Relaxed structures from a DFT study of Al(N(CH3)2)(C2H5) adsorbed on Al-terminated γ-TiAl(110)

They can include metastable forms and reference structures, such as a clean host or a free molecule. Learned potentials proposed many of the starting structures, and made any amorphous part.

A slab (Al49C4H11NTi36), relaxed in rev-vdW-DF2 with the first 48 atoms held:
101
Lattice="12.1905 0 0 -4.0635 11.2331 0 0 0 27.5" pbc="T T F"
Al 0 1.404 6
Al 4.064 1.404 6
Al 8.127 1.404 6
Al 0 4.212 6
Al 4.064 4.212 6
Al 8.127 4.212 6
Al 0 7.021 6
Al 4.064 7.021 6
Al 8.127 7.021 6
Al 0 9.829 6
Al 4.064 9.829 6
Al 8.127 9.829 6
Ti 2.032 0 7.404
Ti 6.095 0 7.404
Ti 10.159 0 7.404
Ti 2.032 2.808 7.404
Ti 6.095 2.808 7.404
Ti 10.159 2.808 7.404
Ti -2.032 5.617 7.404
Ti 2.032 5.617 7.404
Ti 6.095 5.617 7.404
Ti -2.032 8.425 7.404
Ti 2.032 8.425 7.404
Ti 6.095 8.425 7.404
Al 0 1.404 8.808
Al 4.064 1.404 8.808
Al 8.127 1.404 8.808
Al 0 4.212 8.808
Al 4.064 4.212 8.808
Al 8.127 4.212 8.808
Al 0 7.021 8.808
Al 4.064 7.021 8.808
Al 8.127 7.021 8.808
Al 0 9.829 8.808
Al 4.064 9.829 8.808
Al 8.127 9.829 8.808
Ti 2.032 0 10.212
Ti 6.095 0 10.212
Ti 10.159 0 10.212
Ti 2.032 2.808 10.212
Ti 6.095 2.808 10.212
Ti 10.159 2.808 10.212
Ti -2.032 5.617 10.212
Ti 2.032 5.617 10.212
Ti 6.095 5.617 10.212
Ti -2.032 8.425 10.212
Ti 2.032 8.425 10.212
Ti 6.095 8.425 10.212
Al -0.003 1.406 11.634
Al 4.069 1.412 11.635
Al 8.126 1.393 11.628
Al 0.002 4.211 11.63
Al 4.067 4.222 11.634
Al 8.13 4.211 11.622
Al -0.003 7.019 11.647
Al 8.134 7.033 11.63
Al 0 9.833 11.628
Al 4.06 9.814 11.639
Al 8.128 9.832 11.635
Al 4.052 7.013 11.652
Ti 2.027 0.025 13.036
Ti 2.05 2.82 13.046
Ti 6.123 2.81 13.036
Ti 10.129 2.799 13.036
Ti 6.153 5.625 13.043
Ti 10.136 5.625 13.028
Ti 2.038 11.22 13.041
Ti 6.089 11.225 13.043
Ti 1.99 5.61 13.091
Ti -2.018 8.439 13.054
Ti 2.004 8.408 13.068
Ti 6.104 8.415 13.066
Al -0.066 4.176 14.322
Al 4.132 4.211 14.326
Al -0.02 9.869 14.334
Al -0.017 1.41 14.355
Al 4.083 1.42 14.357
Al 8.126 1.39 14.361
Al 8.139 4.212 14.365
Al 4.094 7 14.374
Al 8.16 7.034 14.38
Al 4.065 9.813 14.37
Al 8.136 9.841 14.363
Al -0.119 7.066 14.549
Al 1.895 5.609 15.801
N 0.42 6.813 16.452
H 1.719 8.49 16.588
H -0.984 5.246 16.786
H 3.084 3.834 17.235
H 4.779 5.738 17.23
C 0.926 7.998 17.172
C -0.6 6.149 17.288
H 0.117 8.734 17.342
C 2.769 4.873 17.442
H -1.458 6.823 17.463
C 3.966 5.68 17.974
H 1.996 4.79 18.229
H 3.689 6.717 18.222
H 1.335 7.707 18.156
H -0.179 5.856 18.266
H 4.397 5.232 18.885

A slab (Al49C4H11NTi36), relaxed in rev-vdW-DF2 with the first 48 atoms held:
101
Lattice="12.1905 0 0 -4.0635 11.2331 0 0 0 27.5" pbc="T T F"
Al 0 1.404 6
Al 4.064 1.404 6
Al 8.127 1.404 6
Al 0 4.212 6
Al 4.064 4.212 6
Al 8.127 4.212 6
Al 0 7.021 6
Al 4.064 7.021 6
Al 8.127 7.021 6
Al 0 9.829 6
Al 4.064 9.829 6
Al 8.127 9.829 6
Ti 2.032 0 7.404
Ti 6.095 0 7.404
Ti 10.159 0 7.404
Ti 2.032 2.808 7.404
Ti 6.095 2.808 7.404
Ti 10.159 2.808 7.404
Ti -2.032 5.617 7.404
Ti 2.032 5.617 7.404
Ti 6.095 5.617 7.404
Ti -2.032 8.425 7.404
Ti 2.032 8.425 7.404
Ti 6.095 8.425 7.404
Al 0 1.404 8.808
Al 4.064 1.404 8.808
Al 8.127 1.404 8.808
Al 0 4.212 8.808
Al 4.064 4.212 8.808
Al 8.127 4.212 8.808
Al 0 7.021 8.808
Al 4.064 7.021 8.808
Al 8.127 7.021 8.808
Al 0 9.829 8.808
Al 4.064 9.829 8.808
Al 8.127 9.829 8.808
Ti 2.032 0 10.212
Ti 6.095 0 10.212
Ti 10.159 0 10.212
Ti 2.032 2.808 10.212
Ti 6.095 2.808 10.212
Ti 10.159 2.808 10.212
Ti -2.032 5.617 10.212
Ti 2.032 5.617 10.212
Ti 6.095 5.617 10.212
Ti -2.032 8.425 10.212
Ti 2.032 8.425 10.212
Ti 6.095 8.425 10.212
Al -0.004 1.39 11.638
Al 4.065 1.407 11.636
Al 8.127 1.41 11.628
Al -0.001 4.201 11.628
Al 4.061 4.215 11.633
Al 8.132 4.222 11.635
Al 0.003 7.02 11.622
Al 4.064 7.019 11.629
Al 8.131 7.029 11.634
Al 0.007 9.843 11.632
Al 4.061 9.827 11.647
Al 8.116 9.821 11.653
Ti 2.026 2.799 13.042
Ti 6.091 2.836 13.037
Ti 10.166 2.796 13.04
Ti -2.001 5.619 13.036
Ti 2 5.607 13.034
Ti 6.113 5.631 13.05
Ti -1.974 8.435 13.045
Ti 2.009 8.435 13.029
Ti 6.113 0.014 13.056
Ti 6.053 8.416 13.087
Ti -2.025 11.223 13.068
Ti 6.067 11.217 13.064
Al 8.108 1.446 14.334
Al 3.992 6.986 14.318
Al 8.198 7.02 14.331
Al -0.001 1.389 14.368
Al 4.073 1.417 14.362
Al 0 4.198 14.36
Al 4.045 4.22 14.353
Al 8.149 4.229 14.357
Al 0.013 7.021 14.365
Al 0.034 9.844 14.379
Al 8.156 9.806 14.38
Al 3.949 9.87 14.553
Al 5.971 8.403 15.794
H 9.873 0.08 16.538
N 4.518 9.628 16.451
H 3.117 8.067 16.826
H 6.223 5.454 16.941
C 5.038 10.819 17.148
H 8.293 0.318 17.34
H 7.817 7.411 17.325
C 3.52 8.968 17.317
C 6.724 7.534 17.431
H 2.671 9.646 17.52
C 6.088 6.173 17.766
H 5.002 6.256 17.939
H 5.48 10.538 18.121
H 6.595 8.231 18.281
H 3.97 8.673 18.281
H 6.528 5.721 18.671

A slab (Al49C4H11NTi36), relaxed in rev-vdW-DF2 with the first 48 atoms held:
101
Lattice="12.1905 0 0 -4.0635 11.2331 0 0 0 27.5" pbc="T T F"
Al 0 1.404 6
Al 4.064 1.404 6
Al 8.127 1.404 6
Al 0 4.212 6
Al 4.064 4.212 6
Al 8.127 4.212 6
Al 0 7.021 6
Al 4.064 7.021 6
Al 8.127 7.021 6
Al 0 9.829 6
Al 4.064 9.829 6
Al 8.127 9.829 6
Ti 2.032 0 7.404
Ti 6.095 0 7.404
Ti 10.159 0 7.404
Ti 2.032 2.808 7.404
Ti 6.095 2.808 7.404
Ti 10.159 2.808 7.404
Ti -2.032 5.617 7.404
Ti 2.032 5.617 7.404
Ti 6.095 5.617 7.404
Ti -2.032 8.425 7.404
Ti 2.032 8.425 7.404
Ti 6.095 8.425 7.404
Al 0 1.404 8.808
Al 4.064 1.404 8.808
Al 8.127 1.404 8.808
Al 0 4.212 8.808
Al 4.064 4.212 8.808
Al 8.127 4.212 8.808
Al 0 7.021 8.808
Al 4.064 7.021 8.808
Al 8.127 7.021 8.808
Al 0 9.829 8.808
Al 4.064 9.829 8.808
Al 8.127 9.829 8.808
Ti 2.032 0 10.212
Ti 6.095 0 10.212
Ti 10.159 0 10.212
Ti 2.032 2.808 10.212
Ti 6.095 2.808 10.212
Ti 10.159 2.808 10.212
Ti -2.032 5.617 10.212
Ti 2.032 5.617 10.212
Ti 6.095 5.617 10.212
Ti -2.032 8.425 10.212
Ti 2.032 8.425 10.212
Ti 6.095 8.425 10.212
Al 0.007 1.417 11.629
Al 4.062 1.4 11.648
Al 0 4.218 11.634
Al 4.064 4.216 11.625
Al 8.124 4.197 11.639
Al -0.002 7.026 11.635
Al 4.069 7.028 11.631
Al 8.126 7.009 11.627
Al 0.004 9.828 11.634
Al 4.066 9.84 11.632
Al 8.13 9.828 11.621
Al 8.116 1.396 11.656
Ti 2.006 0.006 13.028
Ti 10.217 0.01 13.042
Ti 2.042 2.825 13.048
Ti 2.027 5.645 13.034
Ti 6.103 5.6 13.038
Ti 10.153 5.61 13.043
Ti -2.064 8.416 13.039
Ti 6.121 8.425 13.029
Ti 6.067 2.789 13.07
Ti 10.17 2.8 13.067
Ti 2.056 8.438 13.054
Ti 1.992 11.227 13.109
Al 4.042 4.254 14.326
Al 4.09 7.032 14.347
Al -0.065 9.795 14.329
Al 4.137 9.829 14.326
Al 0.035 1.418 14.379
Al 8.163 1.385 14.385
Al 0.01 4.227 14.362
Al 8.128 4.197 14.369
Al -0.016 7.029 14.356
Al 8.122 7.007 14.36
Al 8.134 9.827 14.365
Al 3.935 1.454 14.541
Al 5.947 0.037 15.825
N 4.448 1.238 16.448
H 5.74 2.922 16.573
H -1.004 10.894 16.798
H 4.633 9.895 17.03
C 4.935 2.441 17.15
H 3.391 8.632 17.166
C 3.415 0.587 17.279
H 4.122 3.179 17.285
H 2.542 1.252 17.406
C 3.738 9.583 17.599
C 2.642 10.649 17.567
H 7.064 0.332 18.075
H 5.324 2.176 18.15
H 1.778 10.307 18.168
H 3.812 0.335 18.277
H 4.086 9.365 18.623

A slab (Al49C4H11NTi36), relaxed in rev-vdW-DF2 with the first 48 atoms held:
101
Lattice="12.1905 0 0 -4.0635 11.2331 0 0 0 27.5" pbc="T T F"
Al 0 1.404 6
Al 4.064 1.404 6
Al 8.127 1.404 6
Al 0 4.212 6
Al 4.064 4.212 6
Al 8.127 4.212 6
Al 0 7.021 6
Al 4.064 7.021 6
Al 8.127 7.021 6
Al 0 9.829 6
Al 4.064 9.829 6
Al 8.127 9.829 6
Ti 2.032 0 7.404
Ti 6.095 0 7.404
Ti 10.159 0 7.404
Ti 2.032 2.808 7.404
Ti 6.095 2.808 7.404
Ti 10.159 2.808 7.404
Ti -2.032 5.617 7.404
Ti 2.032 5.617 7.404
Ti 6.095 5.617 7.404
Ti -2.032 8.425 7.404
Ti 2.032 8.425 7.404
Ti 6.095 8.425 7.404
Al 0 1.404 8.808
Al 4.064 1.404 8.808
Al 8.127 1.404 8.808
Al 0 4.212 8.808
Al 4.064 4.212 8.808
Al 8.127 4.212 8.808
Al 0 7.021 8.808
Al 4.064 7.021 8.808
Al 8.127 7.021 8.808
Al 0 9.829 8.808
Al 4.064 9.829 8.808
Al 8.127 9.829 8.808
Ti 2.032 0 10.212
Ti 6.095 0 10.212
Ti 10.159 0 10.212
Ti 2.032 2.808 10.212
Ti 6.095 2.808 10.212
Ti 10.159 2.808 10.212
Ti -2.032 5.617 10.212
Ti 2.032 5.617 10.212
Ti 6.095 5.617 10.212
Ti -2.032 8.425 10.212
Ti 2.032 8.425 10.212
Ti 6.095 8.425 10.212
Al 0.001 1.408 11.635
Al 4.064 1.409 11.628
Al 8.123 1.39 11.639
Al -0.002 4.215 11.634
Al 4.069 4.221 11.635
Al 8.126 4.202 11.629
Al 0.002 7.019 11.63
Al 4.067 7.03 11.633
Al 8.13 7.019 11.622
Al -0.003 9.827 11.647
Al 8.134 9.842 11.63
Al 4.052 9.821 11.651
Ti 2.027 2.834 13.036
Ti 6.102 2.795 13.041
Ti 10.153 2.801 13.043
Ti 2.05 5.629 13.046
Ti 6.123 5.618 13.036
Ti 10.13 5.608 13.037
Ti -2.054 8.434 13.028
Ti 6.153 8.434 13.042
Ti 2.045 0.014 13.054
Ti 1.991 8.419 13.091
Ti 2.004 11.216 13.069
Ti 6.104 11.224 13.066
Al 4.043 1.444 14.334
Al -0.065 6.985 14.322
Al 4.132 7.019 14.326
Al 0.009 1.417 14.363
Al 8.128 1.389 14.37
Al -0.016 4.219 14.355
Al 4.083 4.228 14.357
Al 8.126 4.199 14.361
Al 8.138 7.021 14.365
Al 4.095 9.809 14.373
Al 8.159 9.843 14.38
Al -0.121 9.874 14.549
Al 1.898 8.425 15.801
N 0.419 9.622 16.452
H 5.772 0.073 16.588
H -0.977 8.048 16.787
H 3.113 6.666 17.235
H 4.78 8.597 17.225
C 0.916 10.811 17.171
H 4.167 0.31 17.338
C -0.597 8.952 17.289
C 2.783 7.7 17.442
H -1.459 9.622 17.465
C 3.97 8.526 17.971
H 2.013 7.607 18.23
H 3.677 9.558 18.22
H 1.324 10.525 18.157
H -0.174 8.662 18.266
H 4.41 8.085 18.881
